Relaxed surfaces of Zr2NiAl3 (R-3m)

Miller indices refer to the conventional cell with roughly a = 5.3 Å, c = 12.4 Å. A slab's termination, or an adsorbate's site, needn't be the most stable one. Unless it was free, the lattice is the bulk crystal's, which may come from another functional.

A (10-11) slab (18 Al, 6 Ni and 12 Zr atoms), relaxed in r2SCAN with the first 12 atoms held:
36
Lattice="5.2571 0 0 0 8.8522 0 0 0 26.2336" pbc="T T F"
Zr 0 4.375 11.777
Zr 2.629 8.801 11.777
Al 0 1.433 12.318
Al 2.629 5.859 12.318
Zr 2.629 2.916 12.86
Zr 0 7.342 12.86
Al 1.314 0.652 14.457
Al 3.943 0.652 14.457
Ni 0 2.865 14.457
Al 1.314 5.078 14.457
Al 3.943 5.078 14.457
Ni 2.629 7.291 14.457
Zr 0 1.461 7.67
Zr 2.629 5.887 7.67
Al 2.629 2.978 7.903
Al 0 7.404 7.903
Zr 2.629 0.004 8.656
Zr 0 4.43 8.656
Al 1.327 2.216 10.171
Al 3.93 2.216 10.171
Ni 2.629 4.422 10.161
Al 1.302 6.642 10.171
Al 3.955 6.642 10.171
Ni 0 8.848 10.161
Zr 2.629 2.79 16.096
Zr 0 7.216 16.096
Al 0 4.213 16.559
Al 2.629 8.639 16.559
Zr 0 1.352 17.257
Zr 2.629 5.778 17.257
Ni 2.629 1.405 18.383
Ni 0 5.831 18.383
Al 1.315 3.566 18.748
Al 3.942 3.566 18.748
Al 1.313 7.993 18.748
Al 3.944 7.993 18.748

A (02-21) slab (36 Al, 12 Ni and 24 Zr atoms, net moment 0.8 μB), relaxed in r2SCAN:
72
Lattice="5.2571 0 0 0 16.9059 0 0 0 28.4365" pbc="T T F"
Ni 0 4.671 8.174
Zr 0 0.041 8.495
Al 0 7.047 8.488
Zr 2.629 8.534 8.482
Al 2.629 15.412 8.55
Al 1.304 2.673 8.593
Al 3.953 2.673 8.593
Al 1.33 11.167 8.651
Al 3.927 11.167 8.651
Zr 2.629 5.436 8.896
Zr 0 13.928 8.979
Ni 2.629 0.832 9.719
Ni 0 9.282 9.722
Zr 0 4.701 10.599
Zr 2.629 13.153 10.593
Al 2.629 3.131 10.841
Al 1.306 7.374 10.831
Al 3.951 7.374 10.831
Al 0 11.614 10.859
Al 1.327 15.808 10.856
Al 3.93 15.808 10.856
Zr 0 1.566 11.17
Zr 2.629 10.039 11.153
Ni 2.629 5.445 11.902
Ni 0 13.905 11.977
Zr 2.629 0.858 12.829
Zr 0 9.322 12.825
Al 1.317 3.547 13.097
Al 3.94 3.547 13.097
Al 2.629 7.754 13.087
Al 1.313 12.006 13.112
Al 3.944 12.006 13.112
Al 0 16.208 13.106
Zr 0 6.233 13.374
Zr 2.629 14.675 13.387
Ni 0 1.635 14.218
Ni 2.629 10.088 14.218
Zr 2.629 5.5 15.05
Zr 0 13.942 15.062
Al 0 3.967 15.331
Al 1.313 8.169 15.325
Al 3.944 8.169 15.325
Al 2.629 12.422 15.349
Al 1.317 16.629 15.34
Al 3.94 16.629 15.34
Zr 2.629 2.412 15.607
Zr 0 10.854 15.611
Ni 0 6.27 16.46
Ni 2.629 14.73 16.535
Zr 0 1.704 17.267
Zr 2.629 10.136 17.283
Al 2.629 0.138 17.596
Al 1.327 4.368 17.581
Al 3.93 4.368 17.581
Al 0 8.562 17.577
Al 1.306 12.802 17.606
Al 3.951 12.802 17.606
Zr 2.629 7.022 17.844
Zr 0 15.475 17.838
Ni 2.629 2.438 18.718
Ni 0 10.893 18.714
Zr 0 6.247 19.457
Zr 2.629 14.74 19.54
Al 1.304 0.597 19.843
Al 3.953 0.597 19.843
Al 1.33 9.008 19.786
Al 3.927 9.008 19.786
Zr 0 3.229 19.942
Al 2.629 4.763 19.887
Al 0 13.129 19.948
Zr 2.629 11.641 19.954
Ni 0 15.505 20.263

A (11-23) slab (30 Al, 10 Ni and 20 Zr atoms, net moment 1 μB), relaxed in r2SCAN:
60
Lattice="9.1056 0 0 3.0352 9.838 0 0 0 26.109" pbc="T T F"
Al 2.956 6.147 7.685
Zr 6.025 2.315 8.443
Zr 7.594 7.279 8.438
Al 5.241 5.293 8.55
Al 8.447 0.344 8.6
Al 3.706 0.401 8.565
Al 9.876 5.206 8.553
Ni 10.639 7.682 8.831
Zr 3.035 3.232 8.914
Zr 4.584 8.14 8.949
Ni 9.015 2.714 8.951
Al 7.561 4.576 9.672
Al 9.1 9.491 9.675
Zr 1.518 0.971 10.559
Zr 3.055 5.875 10.643
Ni 4.583 1.414 10.824
Al 5.291 3.885 10.815
Ni 6.088 6.342 10.784
Al 6.84 8.822 10.822
Al 9.883 3.917 10.866
Al 11.395 8.821 10.864
Zr 9.083 6.771 11.027
Zr 7.547 1.845 11.073
Al 3.039 3.153 11.95
Al 4.567 8.076 11.953
Zr 7.578 4.495 12.77
Zr 9.108 9.411 12.807
Al 0.761 2.45 13.047
Al 6.836 7.381 13.047
Ni 0 0 13.055
Al 5.305 2.457 13.062
Ni 1.518 4.919 13.055
Al 11.38 7.388 13.062
Zr 3.033 0.427 13.302
Zr 4.563 5.343 13.339
Al 7.574 1.762 14.156
Al 9.102 6.685 14.159
Zr 4.594 7.993 15.036
Zr 3.058 3.068 15.082
Al 0.746 1.017 15.245
Al 2.258 5.921 15.243
Al 5.301 1.016 15.287
Ni 6.053 3.496 15.325
Al 6.85 5.953 15.294
Ni 7.558 8.425 15.285
Zr 9.086 3.963 15.466
Zr 10.623 8.867 15.55
Al 3.041 0.347 16.434
Al 4.58 5.262 16.437
Zr 7.557 1.698 17.16
Zr 9.106 6.606 17.195
Ni 3.126 7.124 17.158
Ni 1.502 2.156 17.278
Al 8.435 9.437 17.544
Al 3.694 9.494 17.509
Al 6.9 4.545 17.559
Al 2.265 4.632 17.556
Zr 4.546 2.559 17.671
Zr 6.116 7.523 17.666
Al 9.185 3.691 18.424

A (01-12) slab (36 Al, 12 Ni and 24 Zr atoms), relaxed in r2SCAN with the first 28 atoms held:
72
Lattice="10.2956 0 0 0 10.5143 0 0 0 26.0317" pbc="T T F"
Zr 1.519 2.629 11.177
Zr 6.667 2.629 11.177
Zr 1.519 7.886 11.177
Zr 6.667 7.886 11.177
Al 4.137 1.314 12.085
Al 9.285 1.314 12.085
Al 4.137 3.943 12.085
Al 9.285 3.943 12.085
Al 4.137 6.571 12.085
Al 9.285 6.571 12.085
Al 4.137 9.2 12.085
Al 9.285 9.2 12.085
Zr 1.607 0 12.992
Zr 6.755 0 12.992
Zr 1.607 5.257 12.992
Zr 6.755 5.257 12.992
Al 0.332 2.629 13.923
Ni 2.905 2.629 13.923
Al 5.479 2.629 13.923
Ni 8.053 2.629 13.923
Al 0.332 7.886 13.923
Ni 2.905 7.886 13.923
Al 5.479 7.886 13.923
Ni 8.053 7.886 13.923
Zr 4.204 0 14.854
Zr 9.351 0 14.854
Zr 4.204 5.257 14.854
Zr 9.351 5.257 14.854
Zr 4.018 0.003 7.714
Zr 9.166 5.26 7.714
Al 1.465 1.326 8.432
Al 6.481 1.334 8.434
Al 1.332 3.923 8.431
Al 6.617 3.929 8.438
Al 1.333 6.591 8.434
Al 6.613 6.583 8.432
Al 1.469 9.186 8.438
Al 6.48 9.18 8.431
Zr 4.049 2.633 9.328
Zr 9.203 2.621 9.327
Zr 4.055 7.879 9.327
Zr 9.197 7.89 9.328
Al 7.943 -0.001 10.192
Al 2.796 5.256 10.192
Ni 5.387 5.256 10.238
Ni 0.239 10.513 10.238
Al 2.774 -0.001 10.282
Ni 0.169 5.256 10.264
Al 7.922 5.256 10.282
Ni 5.316 10.513 10.264
Al 6.893 1.328 15.688
Al 6.893 3.929 15.689
Al 1.745 6.585 15.688
Al 1.745 9.186 15.689
Al 1.661 1.292 15.785
Al 1.66 3.964 15.785
Al 6.809 6.549 15.785
Al 6.808 9.221 15.785
Zr 4.224 2.63 16.662
Zr 9.372 7.888 16.662
Zr 9.401 2.627 16.785
Zr 4.253 7.884 16.785
Ni 5.447 0.229 17.278
Ni 5.452 5.027 17.284
Ni 0.299 5.486 17.278
Ni 0.304 10.284 17.284
Al 8.186 0.081 17.656
Al 8.183 5.174 17.66
Al 3.038 5.338 17.656
Al 3.035 10.431 17.66
Zr 6.726 2.629 18.247
Zr 1.578 7.886 18.247

A (11-20) slab (24 Al, 8 Ni and 16 Zr atoms, net moment 0.3 μB), relaxed in r2SCAN:
48
Lattice="8.8522 0 0 -3.1221 8.5537 0 0 0 25.5143" pbc="T T F"
Al 5.03 4.182 7.611
Al 0.7 4.371 7.611
Al 1.366 2.116 8.807
Zr 7.305 2.71 8.842
Zr -1.575 5.844 8.842
Al 4.364 6.438 8.807
Zr 4.328 1.695 8.928
Ni 2.865 4.277 8.942
Zr 1.402 6.858 8.928
Ni 0 0 9.219
Al 6.576 0.035 9.991
Al -0.846 8.519 9.991
Al 0.618 4.235 10.191
Al 5.112 4.319 10.191
Ni 4.426 0 11.417
Al 5.863 2.143 11.443
Zr 2.91 2.67 11.425
Zr 2.821 5.884 11.425
Al -0.133 6.41 11.443
Zr -0.068 1.607 11.462
Ni -1.561 4.277 11.478
Zr 5.798 6.947 11.462
Al 2.225 0.018 12.7
Al 3.505 8.535 12.7
Al 0.664 4.295 12.814
Al 5.066 4.259 12.814
Ni 0 0 14.037
Zr 4.382 1.607 14.089
Al 1.429 2.133 14.071
Zr 7.359 2.67 14.053
Ni 2.865 4.277 14.097
Zr -1.629 5.884 14.053
Al 4.302 6.42 14.071
Zr 1.349 6.947 14.089
Al 6.673 0.042 15.323
Al -0.943 8.512 15.323
Al 0.715 4.242 15.524
Al 5.015 4.312 15.524
Ni -1.561 4.277 16.295
Ni 4.426 0 16.573
Zr 2.963 2.582 16.587
Zr 2.767 5.972 16.587
Zr -0.014 1.567 16.673
Al 5.925 2.161 16.707
Al -0.195 6.393 16.707
Zr 5.744 6.987 16.673
Al 2.261 0.095 17.904
Al 3.469 8.459 17.904

A (10-14) slab (30 Al, 10 Ni and 20 Zr atoms, net moment 0.6 μB), relaxed in r2SCAN with the first 16 atoms held:
60
Lattice="5.2571 0 0 0 14.7156 0 0 0 27.8637" pbc="T T F"
Al 2.629 3.524 12.645
Ni 0 7.203 12.645
Al 2.629 10.882 12.645
Ni 0 14.561 12.645
Al 1.314 1.646 13.932
Al 3.943 1.646 13.932
Zr 0 4.417 13.949
Zr 2.629 6.233 13.915
Al 1.314 9.004 13.932
Al 3.943 9.004 13.932
Zr 0 11.775 13.949
Zr 2.629 13.591 13.915
Ni 2.629 3.447 15.218
Al 0 7.126 15.218
Ni 2.629 10.805 15.218
Al 0 14.484 15.218
Al 2.629 11.275 7.649
Ni 0 14.591 7.871
Al 1.336 1.864 8.79
Al 3.921 1.864 8.79
Al 1.334 9.301 8.83
Al 3.923 9.301 8.83
Zr 0 11.969 8.751
Zr 2.629 13.842 8.755
Zr 0 4.499 8.883
Zr 2.629 6.284 8.894
Ni 2.629 3.666 10.004
Al 0 7.297 10.013
Ni 2.629 10.972 10.182
Al 0 14.709 10.177
Zr 0 2.688 11.337
Zr 2.629 8.143 11.309
Zr 0 10.016 11.348
Al 1.315 12.768 11.344
Al 3.943 12.768 11.344
Zr 2.629 0.788 11.38
Al 1.307 5.415 11.377
Al 3.95 5.415 11.377
Zr 2.629 0.606 16.545
Zr 0 2.478 16.522
Al 1.314 5.233 16.477
Al 3.943 5.233 16.477
Zr 2.629 7.977 16.497
Zr 0 9.87 16.518
Al 1.314 12.583 16.528
Al 3.943 12.583 16.528
Al 2.629 3.311 17.668
Ni 0 14.434 17.699
Al 2.629 10.677 17.831
Ni 0 6.911 17.887
Zr 2.629 6.068 18.973
Al 1.281 8.69 19.038
Al 3.976 8.69 19.038
Zr 0 11.581 19.049
Al 1.306 1.475 19.093
Al 3.951 1.475 19.093
Zr 0 4.276 19.061
Zr 2.629 13.5 19.066
Ni 2.629 3.617 19.949
Al 0 14.145 20.175

A (21-31) slab (42 Al, 14 Ni and 28 Zr atoms, net moment 1.1 μB), relaxed in r2SCAN:
84
Lattice="10.2956 0 0 -2.2424 11.3406 0 0 0 26.9326" pbc="T T F"
Al -0.855 9.175 7.597
Zr 4.03 4.448 7.995
Zr 9.216 4.442 7.992
Al 3.857 1.428 8.346
Al 2.764 7.14 8.32
Al 7.882 7.152 8.319
Al 8.978 1.447 8.35
Ni 0.205 7.123 8.592
Ni 5.341 7.005 8.693
Zr 1.574 9.846 9.02
Zr 6.751 9.835 9.013
Al 6.654 5.039 9.182
Al 1.486 5.08 9.192
Zr 1.304 0.257 9.364
Zr 6.466 0.367 9.483
Al 4.114 8.717 9.929
Al 0.167 2.91 10.065
Al 5.284 2.934 10.095
Ni 2.72 3.004 10.082
Ni 7.863 2.996 10.096
Al -1.072 8.644 10.099
Zr -1.063 5.613 10.653
Zr 4.071 5.593 10.677
Al 3.893 0.883 10.901
Al 9.088 0.864 10.906
Zr 1.524 7.481 11.135
Zr 6.652 7.465 11.145
Ni 2.892 10.13 11.732
Al 5.463 10.128 11.736
Al 1.452 4.451 11.764
Al 6.604 4.454 11.782
Al 0.309 10.139 11.756
Ni 8.037 10.112 11.766
Zr 1.372 1.453 12.39
Zr 6.529 1.451 12.394
Al -1.008 8.028 12.625
Al 4.117 8.041 12.575
Zr 3.99 3.27 12.863
Zr 9.137 3.256 12.85
Al 3.913 0.276 13.462
Al 9.067 0.255 13.47
Ni 0.221 5.936 13.466
Al 2.79 5.943 13.458
Ni 5.369 5.936 13.466
Al 7.948 5.929 13.474
Zr 1.601 8.616 14.083
Zr 6.747 8.601 14.069
Al 1.45 3.843 14.307
Al 6.62 3.831 14.358
Zr -0.93 10.419 14.543
Zr 4.209 10.42 14.538
Al 0.133 1.733 15.177
Al 5.274 1.743 15.196
Ni 7.846 1.741 15.201
Ni 2.701 1.759 15.166
Al -1.01 7.421 15.168
Al 4.133 7.418 15.151
Zr 4.085 4.407 15.787
Zr 9.214 4.39 15.798
Al 1.65 11.007 16.027
Al 6.845 10.989 16.032
Zr 1.505 6.258 16.279
Zr 6.666 6.278 16.256
Al 1.514 3.227 16.833
Ni 2.874 8.876 16.836
Al 5.453 8.937 16.838
Ni 8.017 8.868 16.851
Al 0.275 8.961 16.868
Al 6.624 3.154 17.003
Zr 6.514 0.164 17.45
Zr 1.381 0.274 17.568
Al -1.044 6.791 17.741
Al 4.083 6.832 17.75
Zr 3.987 2.036 17.919
Zr 9.164 2.025 17.912
Ni 5.396 4.866 18.24
Ni 0.237 4.748 18.341
Al 2.856 4.72 18.614
Al 7.973 4.731 18.613
Al 1.76 10.424 18.582
Al 6.881 10.443 18.586
Zr 1.522 7.429 18.941
Zr 6.707 7.424 18.937
Al 1.297 2.696 19.335

A (01-15) slab (30 Al, 10 Ni and 20 Zr atoms, net moment 6.8 μB), relaxed in r2SCAN:
60
Lattice="5.2571 0 0 0 17.305 0 0 0 25.9389" pbc="T T F"
Al 2.629 14.014 7.724
Zr 2.629 1.811 8.44
Zr 0 10.555 8.403
Al 1.304 7.526 8.689
Al 3.953 7.526 8.689
Al 1.319 16.175 8.681
Al 3.938 16.175 8.681
Ni 2.629 11.948 8.784
Ni 0 3.371 8.874
Zr 2.629 4.801 8.9
Zr 0 13.574 8.916
Al 2.629 9.631 9.61
Al 0 0.961 9.65
Zr 0 5.637 10.458
Zr 2.629 14.347 10.615
Ni 2.629 7.331 10.805
Al 1.304 11.61 10.821
Al 3.953 11.61 10.821
Ni 0 15.952 10.828
Al 1.326 2.938 10.851
Al 3.931 2.938 10.851
Zr 2.629 0.246 10.986
Zr 0 8.901 10.97
Al 2.629 4.975 11.883
Al 0 13.636 11.927
Zr 0 1.065 12.695
Zr 2.629 9.708 12.684
Al 1.308 6.963 12.937
Al 3.95 6.963 12.937
Ni 2.629 2.659 12.969
Ni 0 11.311 12.969
Al 1.308 15.659 13.002
Al 3.95 15.659 13.002
Zr 0 4.252 13.244
Zr 2.629 12.914 13.254
Al 0 8.986 14.012
Al 2.629 0.342 14.056
Zr 2.629 5.071 14.953
Zr 0 13.721 14.969
Al 1.326 2.38 15.087
Al 3.931 2.38 15.087
Ni 0 6.67 15.111
Al 1.304 11.012 15.118
Al 3.953 11.012 15.118
Ni 2.629 15.291 15.134
Zr 2.629 8.276 15.324
Zr 0 16.985 15.48
Al 0 4.357 16.288
Al 2.629 12.991 16.329
Zr 2.629 0.516 17.039
Zr 0 9.048 17.023
Ni 0 1.946 17.065
Ni 2.629 10.674 17.155
Al 1.304 15.096 17.25
Al 3.953 15.096 17.25
Al 1.319 6.447 17.258
Al 3.938 6.447 17.258
Zr 2.629 3.506 17.499
Zr 0 12.068 17.536
Al 2.629 8.609 18.215

A (20-25) slab (48 Al, 16 Ni and 32 Zr atoms, net moment 0.6 μB), relaxed in r2SCAN:
96
Lattice="5.2571 0 0 0 22.5147 0 0 0 28.4524" pbc="T T F"
Ni 0 22.48 7.908
Zr 0 4.715 7.968
Zr 2.629 15.997 7.955
Al 1.333 2.103 8.323
Al 3.924 2.103 8.323
Al 1.282 13.441 8.31
Al 3.975 13.441 8.31
Al 0 7.776 8.387
Al 2.629 19.094 8.372
Zr 2.629 21.911 8.937
Zr 0 10.582 9.009
Ni 2.629 4.04 9.279
Ni 0 15.343 9.262
Zr 0 20.112 9.332
Zr 2.629 8.762 9.395
Al 2.629 11.774 9.946
Al 1.322 17.444 10.033
Al 3.935 17.444 10.033
Al 0 0.601 10.122
Al 1.305 6.151 10.058
Al 3.952 6.151 10.058
Zr 0 3.5 10.637
Zr 2.629 14.752 10.611
Ni 0 8.176 10.926
Ni 2.629 19.442 10.913
Zr 2.629 1.666 11.104
Zr 0 12.896 11.062
Al 2.629 4.619 11.749
Al 1.317 10.236 11.675
Al 3.94 10.236 11.675
Al 0 15.877 11.71
Al 1.315 21.491 11.684
Al 3.942 21.491 11.684
Zr 2.629 7.551 12.291
Zr 0 18.814 12.269
Ni 2.629 12.255 12.537
Ni 0 1.001 12.599
Zr 0 5.766 12.82
Zr 2.629 17.016 12.783
Al 1.317 3.062 13.403
Al 3.941 3.062 13.403
Al 0 8.713 13.396
Al 1.313 14.308 13.363
Al 3.944 14.308 13.363
Al 2.629 19.963 13.372
Zr 2.629 0.38 14.004
Zr 0 11.634 13.998
Ni 2.629 5.125 14.246
Ni 0 16.372 14.206
Zr 0 21.117 14.448
Zr 2.629 9.863 14.455
Al 1.312 18.435 15.049
Al 3.945 18.435 15.049
Al 0 1.534 15.08
Al 1.316 7.188 15.089
Al 3.941 7.188 15.089
Al 2.629 12.783 15.056
Zr 2.629 15.73 15.632
Zr 0 4.48 15.669
Ni 0 9.242 15.916
Ni 2.629 20.496 15.854
Zr 2.629 2.683 16.183
Zr 0 13.946 16.162
Al 2.629 5.619 16.743
Al 0 16.877 16.704
Al 1.313 0.006 16.768
Al 3.944 0.006 16.768
Al 1.311 11.26 16.777
Al 3.946 11.26 16.777
Zr 0 19.831 17.348
Zr 2.629 8.6 17.391
Ni 0 2.055 17.539
Ni 2.629 13.321 17.526
Zr 0 6.744 17.841
Zr 2.629 17.997 17.815
Al 2.629 20.896 18.331
Al 1.306 4.053 18.42
Al 3.951 4.053 18.42
Al 1.324 15.346 18.394
Al 3.933 15.346 18.394
Al 0 9.723 18.506
Zr 2.629 1.384 19.121
Zr 0 12.734 19.057
Ni 2.629 6.153 19.191
Ni 0 17.457 19.174
Zr 2.629 10.914 19.443
Zr 0 22.1 19.515
Al 0 2.403 20.081
Al 1.347 8.056 20.142
Al 3.91 8.056 20.142
Al 2.629 13.721 20.065
Al 1.295 19.393 20.13
Al 3.962 19.393 20.13
Zr 0 5.499 20.497
Zr 2.629 16.782 20.484
Ni 2.629 21.531 20.545

A (12-32) slab (42 Al, 14 Ni and 28 Zr atoms, net moment 3 μB), relaxed in r2SCAN:
84
Lattice="8.8522 0 0 3.1221 13.5542 0 0 0 26.6117" pbc="T T F"
Al 5.06 10.53 7.594
Al 9.955 10.668 7.575
Zr 3.208 12.584 8.092
Zr 6.146 5.674 8.197
Al 6.135 12.769 8.341
Al 9.036 5.942 8.382
Ni 3.116 9.537 8.613
Zr 3.101 6.558 8.814
Zr 9.135 13.217 8.761
Ni 5.995 2.643 8.897
Al 5.37 8.41 9.028
Al 3.759 1.657 9.123
Al 8.199 1.722 9.074
Al 9.714 8.465 9.088
Zr 7.578 10.426 9.513
Zr 1.588 3.678 9.592
Ni 1.563 0.675 9.923
Al 4.418 4.109 9.909
Ni 7.558 7.381 9.982
Al 10.463 10.847 10.076
Zr 7.509 4.405 10.448
Zr 4.639 11.167 10.455
Al 5.312 6.427 10.838
Al 9.777 6.429 10.812
Al 6.925 13.177 10.794
Al 11.324 13.225 10.842
Zr 6.023 1.665 11.24
Zr 3.163 8.446 11.217
Al 8.985 2.019 11.626
Ni 3.111 5.405 11.64
Al 6.126 8.778 11.6
Ni 9.113 12.215 11.673
Zr 3.078 2.346 12.044
Zr 9.063 9.127 12.085
Al 5.304 4.372 12.476
Al 9.782 4.373 12.468
Al 6.912 11.148 12.452
Al 11.327 11.171 12.51
Zr 7.592 6.397 12.891
Zr 4.733 13.181 12.894
Ni 7.548 3.359 13.306
Al 1.695 6.747 13.303
Ni 4.683 10.136 13.306
Al 7.671 13.525 13.309
Zr 7.504 0.321 13.721
Zr 4.633 7.091 13.718
Al 0.94 2.346 14.136
Al 5.314 2.345 14.143
Al 6.891 9.101 14.102
Al 2.454 9.124 14.16
Zr 9.156 11.145 14.527
Zr 3.167 4.372 14.568
Ni 9.106 8.057 14.939
Ni 3.133 1.313 14.972
Al 6.112 4.699 14.985
Al 3.24 11.494 15.012
Zr 9.073 5.053 15.371
Zr 6.204 11.826 15.394
Al 0.932 0.291 15.774
Al 5.32 0.289 15.799
Al 6.895 7.047 15.77
Al 2.441 7.095 15.818
Zr 7.588 2.313 16.164
Zr 4.727 9.105 16.157
Al 7.756 9.425 16.535
Ni 10.66 12.891 16.63
Al 1.827 2.609 16.702
Ni 4.681 6.043 16.689
Zr 4.656 3.04 17.02
Zr 10.641 9.846 17.098
Al 6.897 4.996 17.538
Al 2.486 5.061 17.489
Al 8.504 11.807 17.523
Al 3.996 11.862 17.584
Ni 9.101 4.075 17.715
Zr 3.143 0.16 17.798
Zr 9.084 7.055 17.851
Ni 6.251 10.735 17.998
Al 6.06 0.776 18.229
Al 3.231 7.503 18.271
Zr 8.95 1.044 18.415
Zr 6.159 7.688 18.519
Al 8.263 9.604 19.036
Al 4.306 9.742 19.017
